Relaxed structures: Pm-3m SrTiO3(110) on P63/mmc CuScO2(11-22)

3 cells of SrTiO3(110) on 1 of CuScO2(11-22), with [1-10] along [1-100]; the film is strained by +1.0% and +0.8% in the plane and −0.4% along its normal. The learned potential PET-MAD placed the film on the substrate, for up to three pairs of terminations. DFT then relaxed up to 6 Å on each side of the interface, with the rest of the substrate held and the rest of the film rigid, and the same atoms of each slab alone.

The interface (24 Cu, 111 O, 24 Sc, 21 Sr and 21 Ti atoms), relaxed in r2SCAN+rVV10:
201
Lattice="5.5636 0 0 0 11.8228 0 0 0 51.2" pbc="T T F"
O 4.543 3.931 6.684
Sc 2.82 4.625 7.053
O 1.181 5.812 7.278
Cu 1.123 7.498 7.898
O 1.849 3.303 8.208
Sc 5.557 4.463 8.245
O 1.054 9.278 8.259
Sc 2.765 10.222 8.624
Cu 1.174 1.664 8.783
O 3.693 5.338 8.776
O 4.47 11.265 8.79
Cu 4.479 1.16 9.324
Cu 3.62 7.079 9.283
O 4.62 2.931 9.736
O 3.703 8.849 9.731
Sc 5.55 9.865 9.902
Sc 2.771 3.968 10.031
O 0.931 4.913 10.306
O 1.854 10.834 10.308
Cu 0.945 6.681 10.754
Cu 1.916 0.735 10.867
O 1.852 2.501 11.288
O 0.919 8.442 11.266
Sc 5.552 3.533 11.512
Sc 2.78 9.374 11.589
O 3.703 4.476 11.842
O 4.625 10.382 11.82
Cu 4.606 0.314 12.321
Cu 3.703 6.229 12.317
O 4.636 2.073 12.805
O 3.709 7.984 12.805
Sc 2.782 3.054 13.082
Sc 0 8.966 13.082
O 0.927 4.036 13.359
O 1.855 9.947 13.359
Cu 0.927 5.792 13.855
Cu 1.855 11.703 13.855
O 1.855 1.637 14.35
O 0.927 7.548 14.35
Sc 0 2.618 14.628
Sc 2.782 8.53 14.628
O 3.709 3.6 14.905
O 4.636 9.511 14.905
Cu 3.709 5.356 15.4
Cu 4.636 11.267 15.4
O 4.636 1.2 15.896
O 3.709 7.112 15.896
Sc 2.782 2.182 16.173
Sc 0 8.093 16.173
O 0.927 3.163 16.45
O 1.855 9.075 16.45
Cu 0.927 4.919 16.946
Cu 1.855 10.831 16.946
O 1.855 0.764 17.442
O 0.927 6.675 17.442
Sc 0 1.745 17.719
Sc 2.782 7.657 17.719
O 3.709 2.727 17.996
O 4.636 8.638 17.996
Cu 3.709 4.483 18.492
Cu 4.636 10.394 18.492
O 4.636 0.328 18.987
O 3.709 6.239 18.987
Sc 2.782 1.309 19.265
Sc 0 7.221 19.265
O 0.927 2.291 19.542
O 1.855 8.202 19.542
Cu 0.964 4.039 20.019
Cu 1.839 9.959 20.044
O 0.964 5.808 20.429
O 1.84 11.7 20.575
Sc 5.55 0.867 20.846
Sc 2.793 6.802 20.775
O 4.637 7.813 21.002
O 3.686 1.802 21.137
Cu 3.647 3.578 21.587
Cu 4.666 9.515 21.644
O 3.704 5.37 21.99
Sc 0.014 6.359 22.21
O 4.635 11.25 22.19
Sc 2.731 0.323 22.495
O 1.855 7.423 22.558
O 0.904 1.35 22.703
Cu 1.085 3.158 22.885
Cu 1.766 9.142 23.166
O 1.073 4.946 23.306
Sc 2.841 6.08 23.835
O 4.631 7.057 23.805
O 1.737 10.835 23.804
Sc 5.511 11.794 23.97
O 3.726 0.96 24.245
Cu 3.714 2.758 24.248
Cu 4.806 8.787 24.353
O 3.755 4.472 24.763
Sc 0.097 4.983 25.047
O 1.099 3.112 25.48
O 4.785 10.298 25.469
O 1.583 6.374 25.67
O 4.43 6.582 26.22
O 0.428 0.634 26.533
Sr 3.093 0.684 26.615
Sr 3.129 8.517 26.949
Ti 0.268 10.61 27.009
Ti 0.393 2.694 27.055
Sr 3.025 4.697 27.068
Ti 0.377 6.799 27.106
O 0.578 8.668 27.166
O 0.149 4.597 27.275
O 4.33 2.408 28.107
O 1.925 10.727 28.109
O 1.69 2.545 28.332
O 4.615 10.712 28.325
O 1.962 6.579 28.373
O 4.787 6.781 28.737
Ti 3.2 2.702 29.707
O 3.236 4.588 29.692
Ti 3.223 6.727 29.743
O 3.127 8.67 29.704
Ti 3.121 10.665 29.71
Sr 0.378 0.754 29.781
Sr 0.416 4.758 29.791
Sr 0.41 8.657 29.818
O 3.144 0.705 29.858
O 4.624 2.674 31.008
O 1.725 10.594 31.028
O 1.802 2.706 31.097
O 1.719 6.649 31.085
O 4.549 10.578 31.082
O 4.447 6.638 31.27
O 0.383 0.741 32.478
Sr 3.165 0.741 32.478
Ti 0.383 2.711 32.478
O 0.383 4.681 32.478
Sr 3.165 4.681 32.478
Ti 0.383 6.652 32.478
O 0.383 8.622 32.478
Sr 3.165 8.622 32.478
Ti 0.383 10.593 32.478
O 1.774 2.711 33.852
O 4.556 2.711 33.852
O 1.774 6.652 33.852
O 4.556 6.652 33.852
O 1.774 10.593 33.852
O 4.556 10.593 33.852
Sr 0.383 0.741 35.225
O 3.165 0.741 35.225
Ti 3.165 2.711 35.225
Sr 0.383 4.681 35.225
O 3.165 4.681 35.225
Ti 3.165 6.652 35.225
Sr 0.383 8.622 35.225
O 3.165 8.622 35.225
Ti 3.165 10.593 35.225
O 1.774 2.711 36.599
O 4.556 2.711 36.599
O 1.774 6.652 36.599
O 4.556 6.652 36.599
O 1.774 10.593 36.599
O 4.556 10.593 36.599
O 0.383 0.741 37.972
Sr 3.165 0.741 37.972
Ti 0.383 2.711 37.972
O 0.383 4.681 37.972
Sr 3.165 4.681 37.972
Ti 0.383 6.652 37.972
O 0.383 8.622 37.972
Sr 3.165 8.622 37.972
Ti 0.383 10.593 37.972
O 1.774 2.711 39.346
O 4.556 2.711 39.346
O 1.774 6.652 39.346
O 4.556 6.652 39.346
O 1.774 10.593 39.346
O 4.556 10.593 39.346
Sr 0.35 0.739 40.685
O 3.178 0.742 40.719
Ti 3.103 2.709 40.73
Sr 0.35 4.68 40.685
O 3.178 4.683 40.719
Ti 3.103 6.65 40.73
Sr 0.35 8.621 40.685
O 3.178 8.624 40.719
Ti 3.103 10.591 40.73
O 4.745 2.711 41.934
O 4.745 6.652 41.934
O 4.745 10.593 41.934
O 1.982 2.712 42.228
O 1.982 6.653 42.228
O 1.982 10.594 42.228
Sr 3.094 0.742 43.448
Sr 3.094 4.683 43.448
Sr 3.094 8.624 43.448
Ti 0.112 2.714 43.478
Ti 0.112 6.655 43.478
Ti 0.112 10.596 43.478
O 0.537 0.741 43.577
O 0.537 4.682 43.577
O 0.537 8.623 43.577
O 4.279 2.71 44.516
O 4.279 6.651 44.516
O 4.279 10.592 44.516

The strained slab of Pm-3m SrTiO3(110) alone (63 O, 21 Sr and 21 Ti atoms), relaxed in r2SCAN+rVV10:
105
Lattice="5.5636 0 0 0 11.8228 0 0 0 32" pbc="T T F"
O 2.021 2.727 6.732
O 4.315 6.695 6.731
O 4.316 10.583 6.73
Sr 3.185 0.761 7.745
Sr 3.184 4.694 7.745
O 0.588 8.639 7.685
O 0.372 0.748 7.76
Ti 0.648 2.725 7.815
O 0.372 4.707 7.759
Ti 0.137 6.686 7.788
Sr 3.117 8.639 7.785
Ti 0.137 10.588 7.788
O 4.322 2.726 8.911
O 2.019 6.608 8.95
O 2.018 10.667 8.949
O 4.77 6.75 9.339
O 4.768 10.522 9.338
O 1.577 2.726 9.367
Sr 0.391 0.741 10.527
O 3.221 0.754 10.493
Ti 3.235 2.737 10.485
Sr 0.394 4.718 10.527
O 3.22 4.695 10.493
Ti 3.118 6.675 10.482
O 3.118 8.635 10.503
Ti 3.118 10.622 10.482
Sr 0.373 8.64 10.573
O 4.659 2.726 11.772
O 1.726 6.646 11.798
O 1.726 10.628 11.797
O 4.514 6.68 11.944
O 4.514 10.593 11.943
O 1.874 2.724 11.957
O 0.388 0.756 13.242
Sr 3.17 0.756 13.242
Ti 0.388 2.726 13.242
O 0.388 4.697 13.242
Sr 3.17 4.697 13.242
Ti 0.388 6.667 13.242
O 0.388 8.637 13.242
Sr 3.17 8.637 13.242
Ti 0.388 10.608 13.242
O 1.779 2.726 14.616
O 4.561 2.726 14.616
O 1.779 6.667 14.616
O 4.561 6.667 14.616
O 1.779 10.608 14.616
O 4.561 10.608 14.616
Sr 0.388 0.756 15.989
O 3.17 0.756 15.989
Ti 3.17 2.726 15.989
Sr 0.388 4.697 15.989
O 3.17 4.697 15.989
Ti 3.17 6.667 15.989
Sr 0.388 8.637 15.989
O 3.17 8.637 15.989
Ti 3.17 10.608 15.989
O 1.779 2.726 17.363
O 4.561 2.726 17.363
O 1.779 6.667 17.363
O 4.561 6.667 17.363
O 1.779 10.608 17.363
O 4.561 10.608 17.363
O 0.388 0.756 18.737
Sr 3.17 0.756 18.737
Ti 0.388 2.726 18.737
O 0.388 4.697 18.737
Sr 3.17 4.697 18.737
Ti 0.388 6.667 18.737
O 0.388 8.637 18.737
Sr 3.17 8.637 18.737
Ti 0.388 10.608 18.737
O 1.779 2.726 20.11
O 4.561 2.726 20.11
O 1.779 6.667 20.11
O 4.561 6.667 20.11
O 1.779 10.608 20.11
O 4.561 10.608 20.11
Sr 0.355 0.754 21.449
Sr 0.355 4.695 21.449
Sr 0.355 8.636 21.449
O 3.183 0.757 21.483
Ti 3.108 2.724 21.494
O 3.183 4.698 21.483
Ti 3.108 6.665 21.494
O 3.183 8.639 21.483
Ti 3.108 10.606 21.494
O 4.75 2.726 22.699
O 4.75 6.667 22.699
O 4.75 10.608 22.699
O 1.987 2.727 22.992
O 1.987 6.668 22.992
O 1.987 10.609 22.992
Sr 3.099 0.757 24.212
Ti 0.117 2.729 24.243
Sr 3.099 4.698 24.212
Ti 0.117 6.67 24.243
Sr 3.099 8.639 24.212
Ti 0.117 10.611 24.243
O 0.542 0.756 24.341
O 0.542 4.697 24.341
O 0.542 8.638 24.341
O 4.284 2.725 25.28
O 4.284 6.666 25.28
O 4.284 10.607 25.28

The interface (24 Cu, 111 O, 24 Sc, 21 Sr and 21 Ti atoms), relaxed in r2SCAN+rVV10:
201
Lattice="5.5636 0 0 0 11.8228 0 0 0 50.4" pbc="T T F"
O 4.513 3.872 6.646
O 3.88 9.638 6.664
Sc 2.819 4.639 6.997
Sc 0 10.66 7.046
O 1.131 5.778 7.173
Cu 4.267 7.887 7.169
O 1.731 11.648 7.17
Cu 1.057 7.474 7.704
Cu 1.812 1.518 7.793
O 0.945 9.256 8.142
O 1.848 3.305 8.152
Sc 5.545 4.376 8.211
Sc 2.788 10.311 8.29
O 3.688 5.344 8.723
O 4.651 11.262 8.709
Cu 4.658 1.198 9.229
Cu 3.642 7.057 9.315
O 4.635 2.954 9.672
O 3.716 8.846 9.695
Sc 2.768 3.892 9.98
Sc 0.011 9.823 10.008
O 0.945 4.902 10.23
O 1.857 10.805 10.211
Cu 1.85 0.743 10.697
Cu 0.963 6.645 10.731
O 1.852 2.489 11.233
O 0.93 8.411 11.223
Sc 0 3.508 11.449
Sc 2.779 9.418 11.48
O 3.709 4.473 11.764
O 4.636 10.384 11.764
Cu 4.636 0.317 12.26
Cu 3.709 6.228 12.26
O 4.636 2.073 12.755
O 3.709 7.984 12.755
Sc 2.782 3.054 13.032
Sc 0 8.966 13.032
O 0.927 4.036 13.31
O 1.855 9.947 13.31
Cu 0.927 5.792 13.805
Cu 1.855 11.703 13.805
O 1.855 1.637 14.301
O 0.927 7.548 14.301
Sc 0 2.618 14.578
Sc 2.782 8.53 14.578
O 3.709 3.6 14.855
O 4.636 9.511 14.855
Cu 3.709 5.356 15.351
Cu 4.636 11.267 15.351
O 4.636 1.2 15.847
O 3.709 7.112 15.847
Sc 2.782 2.182 16.124
Sc 0 8.093 16.124
O 0.927 3.163 16.401
O 1.855 9.075 16.401
Cu 0.927 4.919 16.897
Cu 1.855 10.831 16.897
O 1.855 0.764 17.392
O 0.927 6.675 17.392
Sc 0 1.745 17.669
Sc 2.782 7.657 17.669
O 3.709 2.727 17.947
O 4.636 8.638 17.947
Cu 3.709 4.483 18.442
Cu 4.636 10.394 18.442
O 4.623 0.319 18.935
O 3.725 6.246 18.912
Sc 2.776 1.323 19.212
Sc 0.006 7.23 19.217
O 0.915 2.261 19.502
O 1.864 8.207 19.463
Cu 1.867 9.944 19.941
Cu 0.965 4.026 19.993
O 0.959 5.815 20.41
O 1.858 11.666 20.459
Sc 2.801 6.803 20.685
Sc 5.533 0.846 20.78
O 3.678 1.78 21.072
O 4.655 7.771 21.052
Cu 3.659 3.572 21.433
Cu 4.636 9.494 21.661
O 3.759 5.348 21.874
Sc 2.725 0.278 22.247
O 4.637 11.272 22.158
Sc 0.035 6.186 22.288
O 0.966 1.277 22.505
O 1.864 7.416 22.547
Cu 1.136 3.06 22.813
O 1.205 4.814 23.082
Cu 1.944 9.168 23.138
Sc 2.746 5.941 23.588
O 1.948 10.907 23.769
Sc 0.089 0.005 23.96
Cu 4.724 8.408 24.073
O 4.66 6.533 24.295
O 4.475 1.533 24.692
O 4.7 10.105 24.815
O 1.585 2.108 25.07
O 1.851 6.045 25.368
Ti 0.09 2.139 26.008
Sr 2.874 0.177 26.137
O 5.415 4.117 26.124
O 0.329 0.035 26.245
Ti 0.198 6.006 26.186
Sr 2.813 3.904 26.356
O 0.154 8.008 26.406
Sr 2.9 7.973 26.428
Ti 0.083 9.959 26.457
O 1.772 9.954 27.352
O 4.118 2.009 27.541
O 4.033 6.045 27.474
O 1.345 2.188 27.723
O 1.212 5.908 27.807
O 4.418 10.021 27.754
Ti 2.79 2.042 28.935
O 2.765 0.092 28.999
Sr 0.025 0.255 28.975
Sr 0.001 3.993 28.989
O 2.878 4.052 29.011
Ti 2.822 5.96 28.966
Sr 0.029 7.877 29.042
O 2.799 8.006 28.965
Ti 2.792 9.966 29.036
O 1.325 9.948 30.24
O 4.239 2.05 30.332
O 4.253 6.039 30.299
O 1.455 2.073 30.409
O 1.481 6.035 30.43
O 4.115 9.951 30.416
O 0.028 0.102 31.724
Sr 2.81 0.102 31.724
Ti 0.028 2.073 31.724
O 0.028 4.043 31.724
Sr 2.81 4.043 31.724
Ti 0.028 6.014 31.724
O 0.028 7.984 31.724
Sr 2.81 7.984 31.724
Ti 0.028 9.954 31.724
O 1.419 2.073 33.098
O 4.201 2.073 33.098
O 1.419 6.014 33.098
O 4.201 6.014 33.098
O 1.419 9.954 33.098
O 4.201 9.954 33.098
Sr 0.028 0.102 34.472
O 2.81 0.102 34.472
Ti 2.81 2.073 34.472
Sr 0.028 4.043 34.472
O 2.81 4.043 34.472
Ti 2.81 6.014 34.472
Sr 0.028 7.984 34.472
O 2.81 7.984 34.472
Ti 2.81 9.954 34.472
O 1.419 2.073 35.845
O 4.201 2.073 35.845
O 1.419 6.014 35.845
O 4.201 6.014 35.845
O 1.419 9.954 35.845
O 4.201 9.954 35.845
O 0.028 0.102 37.219
Sr 2.81 0.102 37.219
Ti 0.028 2.073 37.219
O 0.028 4.043 37.219
Sr 2.81 4.043 37.219
Ti 0.028 6.014 37.219
O 0.028 7.984 37.219
Sr 2.81 7.984 37.219
Ti 0.028 9.954 37.219
O 1.419 2.073 38.593
O 4.201 2.073 38.593
O 1.419 6.014 38.593
O 4.201 6.014 38.593
O 1.419 9.954 38.593
O 4.201 9.954 38.593
Sr 0.061 0.101 39.932
Sr 0.061 4.042 39.932
Sr 0.061 7.983 39.932
O 2.796 0.104 39.966
Ti 2.872 2.07 39.977
O 2.796 4.045 39.966
Ti 2.872 6.011 39.977
O 2.796 7.986 39.966
Ti 2.872 9.952 39.977
O 1.23 2.072 41.181
O 1.23 6.013 41.181
O 1.23 9.954 41.181
O 3.993 2.074 41.474
O 3.993 6.015 41.474
O 3.993 9.956 41.474
Sr 2.881 0.104 42.695
Ti 0.299 2.076 42.725
Sr 2.881 4.045 42.695
Ti 0.299 6.017 42.725
Sr 2.881 7.986 42.695
Ti 0.299 9.958 42.725
O 5.438 0.103 42.824
O 5.438 4.044 42.824
O 5.438 7.984 42.824
O 1.696 2.072 43.763
O 1.696 6.013 43.763
O 1.696 9.954 43.763

The interface (24 Cu, 111 O, 24 Sc, 21 Sr and 21 Ti atoms), relaxed in r2SCAN+rVV10:
201
Lattice="5.5636 0 0 0 11.8228 0 0 0 51.2" pbc="T T F"
O 3.501 6.307 6.51
Cu 3.729 7.98 7.077
O 3.842 9.775 7.423
Sc 2.604 5.26 7.729
Sc 5.543 10.725 7.82
O 0.756 5.833 8.046
O 1.69 11.762 8.023
Cu 0.7 7.591 8.414
Cu 1.738 1.654 8.587
O 1.816 3.46 8.871
O 0.9 9.337 8.902
Sc 2.766 10.338 9.064
Sc 0.064 4.545 9.356
O 3.706 5.349 9.486
O 4.62 11.309 9.499
Cu 3.751 7.144 9.925
Cu 4.682 1.225 10.016
O 4.667 2.988 10.448
O 3.706 8.894 10.445
Sc 2.805 3.872 10.713
Sc 5.557 9.844 10.768
O 1.845 10.821 11.007
O 0.98 4.925 11.088
Cu 1.839 0.753 11.487
Cu 0.955 6.679 11.571
O 1.855 2.506 12.001
O 0.923 8.438 12.002
Sc 2.782 9.416 12.244
Sc 0 3.479 12.312
O 3.709 4.473 12.548
O 4.636 10.384 12.548
Cu 4.636 0.317 13.043
Cu 3.709 6.228 13.043
O 4.636 2.073 13.539
O 3.709 7.984 13.539
Sc 2.782 3.054 13.816
Sc 0 8.966 13.816
O 0.927 4.036 14.093
O 1.855 9.947 14.093
Cu 0.927 5.792 14.589
Cu 1.855 11.703 14.589
O 1.855 1.637 15.085
O 0.927 7.548 15.085
Sc 0 2.618 15.362
Sc 2.782 8.53 15.362
O 3.709 3.6 15.639
O 4.636 9.511 15.639
Cu 3.709 5.356 16.135
Cu 4.636 11.267 16.135
O 4.636 1.2 16.63
O 3.709 7.112 16.63
Sc 2.782 2.182 16.907
Sc 0 8.093 16.907
O 0.927 3.163 17.185
O 1.855 9.075 17.185
Cu 0.927 4.919 17.68
Cu 1.855 10.831 17.68
O 1.855 0.764 18.176
O 0.927 6.675 18.176
Sc 0 1.745 18.453
Sc 2.782 7.657 18.453
O 3.709 2.727 18.73
O 4.636 8.638 18.73
Cu 3.709 4.483 19.226
Cu 4.636 10.394 19.226
O 4.656 0.331 19.725
O 3.701 6.224 19.697
Sc 2.798 1.331 19.942
Sc 5.546 7.205 20.044
O 0.94 2.298 20.261
O 1.851 8.149 20.301
Cu 1.858 9.931 20.682
Cu 0.871 4.034 20.787
O 1.852 11.719 21.123
O 0.831 5.767 21.284
Sc 0.029 0.926 21.538
Sc 2.735 6.615 21.528
O 3.725 1.833 21.791
O 4.56 7.699 21.851
Cu 3.722 3.57 22.302
Cu 4.585 9.459 22.308
O 4.673 11.259 22.723
Sc 2.796 0.304 22.86
O 3.691 5.277 22.886
Sc 5.467 6.327 23.284
O 1.811 7.101 23.316
O 1.002 1.253 23.453
Cu 1.896 8.849 23.518
O 1.931 10.579 23.647
Cu 0.942 3.057 23.913
O 0.83 4.851 24.35
Sc 0.339 11.34 24.427
Sc 2.663 5.748 24.662
Cu 4.147 8.872 24.879
O 4.356 7.015 25.058
O 4.358 10.637 25.608
O 1.522 2.817 26.084
O 1.732 6.977 26.086
O 1.523 11.195 26.142
O 3.338 4.827 26.546
Sr 0.269 5.072 26.856
Ti 3.117 11.099 27.038
O 3.479 1.154 27.067
Ti 2.933 3.046 27.107
Ti 3.124 7.19 27.227
Sr 0.455 9.068 27.197
O 3.13 9.008 27.335
Sr 0.376 1.149 27.438
O 4.828 6.936 28.274
O 4.764 3.203 28.427
O 4.73 10.967 28.475
O 1.988 3.118 28.668
O 2.071 6.891 28.702
O 1.973 11.103 28.679
O 0.496 8.972 29.812
O 0.407 1.149 29.95
Ti 0.366 3.181 29.9
Ti 0.428 7.036 29.885
Sr 3.194 9.098 29.944
Ti 0.426 11.01 29.882
Sr 3.2 1.134 29.973
Sr 3.207 5.047 29.978
O 0.45 5.078 29.995
O 4.58 3.117 31.25
O 4.548 7.066 31.171
O 1.817 3.106 31.323
O 1.76 7.056 31.341
O 1.792 10.965 31.337
O 4.589 10.952 31.253
Sr 0.42 1.137 32.652
O 3.202 1.137 32.652
Ti 3.202 3.107 32.652
Sr 0.42 5.078 32.652
O 3.202 5.078 32.652
Ti 3.202 7.048 32.652
Sr 0.42 9.019 32.652
O 3.202 9.019 32.652
Ti 3.202 10.989 32.652
O 1.811 3.107 34.026
O 4.593 3.107 34.026
O 1.811 7.048 34.026
O 4.593 7.048 34.026
O 1.811 10.989 34.026
O 4.593 10.989 34.026
O 0.42 1.137 35.4
Sr 3.202 1.137 35.4
Ti 0.42 3.107 35.4
O 0.42 5.078 35.4
Sr 3.202 5.078 35.4
Ti 0.42 7.048 35.4
O 0.42 9.019 35.4
Sr 3.202 9.019 35.4
Ti 0.42 10.989 35.4
O 1.811 3.107 36.773
O 4.593 3.107 36.773
O 1.811 7.048 36.773
O 4.593 7.048 36.773
O 1.811 10.989 36.773
O 4.593 10.989 36.773
Sr 0.42 1.137 38.147
O 3.202 1.137 38.147
Ti 3.202 3.107 38.147
Sr 0.42 5.078 38.147
O 3.202 5.078 38.147
Ti 3.202 7.048 38.147
Sr 0.42 9.019 38.147
O 3.202 9.019 38.147
Ti 3.202 10.989 38.147
O 1.811 3.107 39.52
O 4.593 3.107 39.52
O 1.811 7.048 39.52
O 4.593 7.048 39.52
O 1.811 10.989 39.52
O 4.593 10.989 39.52
O 0.434 1.139 40.894
Sr 3.169 1.135 40.859
Ti 0.358 3.105 40.904
O 0.434 5.08 40.894
Sr 3.169 5.076 40.859
Ti 0.358 7.046 40.904
O 0.434 9.02 40.894
Sr 3.169 9.017 40.859
Ti 0.358 10.987 40.904
O 2 3.107 42.109
O 2 7.048 42.109
O 2 10.989 42.109
O 4.801 3.109 42.402
O 4.801 7.05 42.402
O 4.801 10.991 42.402
Sr 0.349 1.139 43.622
Sr 0.349 5.08 43.622
Sr 0.349 9.021 43.622
Ti 2.931 3.111 43.653
Ti 2.931 7.051 43.653
Ti 2.931 10.992 43.653
O 3.356 1.137 43.752
O 3.356 5.078 43.752
O 3.356 9.019 43.752
O 1.535 3.107 44.691
O 1.535 7.048 44.691
O 1.535 10.989 44.691
